Relaxed surfaces of In4As3S (I-42m)

Miller indices refer to the conventional cell with roughly a = 6.2 Å, c = 12.4 Å. A slab's termination, or an adsorbate's site, needn't be the most stable one. Unless it was free, the lattice is the bulk crystal's, which may come from another functional.

A (101) slab with H added as an adsorbate (12 As, 1 H, 16 In and 4 S atoms), relaxed in RPBE with the first 23 atoms held:
33
Lattice="6.3052 0 0 0 14.0637 0 0 0 25.612" pbc="T T F"
S 0.006 5.401 6.25
As 3.066 8.368 7.124
As 0.076 1.124 7.168
In 1.195 3.52 7.285
In 3.824 10.963 7.418
In 4.761 6.402 7.959
In 1.751 13.224 8.122
As 0.015 11.14 8.706
As 3.324 4.142 8.806
In 1.569 8.942 9.264
In 4.942 1.942 9.351
As 0.032 6.919 10.163
As 3.327 14.001 10.213
In 1.7 4.859 10.862
In 4.909 11.872 10.881
S 0.103 2.786 11.539
S 3.256 9.829 11.573
In 1.757 0.743 12.231
In 4.852 7.756 12.25
As 3.185 5.696 12.949
As 0.174 12.677 12.899
In 4.722 3.673 13.848
In 1.79 10.673 13.761
As 0.121 8.532 14.318
As 3.188 1.466 14.424
In 4.853 13.397 14.995
In 1.646 6.403 15.107
As 0.329 4.076 15.712
In 4.323 9.115 15.889
As 3.163 11.474 15.957
In 0.94 1.22 16.243
H 5.595 4.611 16.708
S 3.216 7.166 16.9

A (101) slab with H added as an adsorbate (12 As, 1 H, 16 In and 4 S atoms), relaxed in RPBE with the first 23 atoms held:
33
Lattice="6.3052 0 0 0 14.0637 0 0 0 25.612" pbc="T T F"
S 0.006 5.401 6.25
As 3.066 8.368 7.124
As 0.076 1.124 7.168
In 1.195 3.52 7.285
In 3.824 10.963 7.418
In 4.761 6.402 7.959
In 1.751 13.224 8.122
As 0.015 11.14 8.706
As 3.324 4.142 8.806
In 1.569 8.942 9.264
In 4.942 1.942 9.351
As 0.032 6.919 10.163
As 3.327 14.001 10.213
In 1.7 4.859 10.862
In 4.909 11.872 10.881
S 0.103 2.786 11.539
S 3.256 9.829 11.573
In 1.757 0.743 12.231
In 4.852 7.756 12.25
As 3.185 5.696 12.949
As 0.174 12.677 12.899
In 4.722 3.673 13.848
In 1.79 10.673 13.761
As 0.215 8.446 14.315
As 3.159 1.483 14.417
In 1.482 6.079 15.026
In 4.91 13.479 15.018
In 0.708 1.606 15.811
In 4.526 9.283 15.838
As 3.201 11.522 15.972
As 6.16 4.233 16.05
H 4.181 6.31 16.651
S 3.193 7.23 16.851

A (101) slab with OH added as an adsorbate (12 As, 1 H, 16 In, 1 O and 4 S atoms), relaxed in RPBE with the first 23 atoms held:
34
Lattice="6.3052 0 0 0 14.0637 0 0 0 25.612" pbc="T T F"
S 0.006 5.401 6.25
As 3.066 8.368 7.124
As 0.076 1.124 7.168
In 1.195 3.52 7.285
In 3.824 10.963 7.418
In 4.761 6.402 7.959
In 1.751 13.224 8.122
As 0.015 11.14 8.706
As 3.324 4.142 8.806
In 1.569 8.942 9.264
In 4.942 1.942 9.351
As 0.032 6.919 10.163
As 3.327 14.001 10.213
In 1.7 4.859 10.862
In 4.909 11.872 10.881
S 0.103 2.786 11.539
S 3.256 9.829 11.573
In 1.757 0.743 12.231
In 4.852 7.756 12.25
As 3.185 5.696 12.949
As 0.174 12.677 12.899
In 4.722 3.673 13.848
In 1.79 10.673 13.761
As 0.155 8.488 14.315
As 3.294 1.41 14.377
In 4.796 13.227 14.941
In 1.609 6.266 15.136
In 1.194 2.109 15.907
In 4.344 9.017 15.877
As 6.158 4.369 16.042
As 3.151 11.387 16.009
O 0.009 0.235 16.254
H 0.645 13.622 16.553
S 3.195 7.111 16.899

A (101) slab (12 As, 16 In and 4 S atoms), relaxed in RPBE with the first 23 atoms held:
32
Lattice="6.3052 0 0 0 14.0637 0 0 0 25.612" pbc="T T F"
S 0.006 5.401 6.25
As 3.066 8.368 7.124
As 0.076 1.124 7.168
In 1.195 3.52 7.285
In 3.824 10.963 7.418
In 4.761 6.402 7.959
In 1.751 13.224 8.122
As 0.015 11.14 8.706
As 3.324 4.142 8.806
In 1.569 8.942 9.264
In 4.942 1.942 9.351
As 0.032 6.919 10.163
As 3.327 14.001 10.213
In 1.7 4.859 10.862
In 4.909 11.872 10.881
S 0.103 2.786 11.539
S 3.256 9.829 11.573
In 1.757 0.743 12.231
In 4.852 7.756 12.25
As 3.185 5.696 12.949
As 0.174 12.677 12.899
In 4.722 3.673 13.848
In 1.79 10.673 13.761
As 0.169 8.476 14.308
As 3.169 1.473 14.404
In 4.913 13.459 14.998
In 1.611 6.217 15.153
In 0.678 1.658 15.689
In 4.346 9.101 15.83
As 3.229 11.497 15.944
As 6.22 4.248 15.987
S 3.166 7.211 16.861
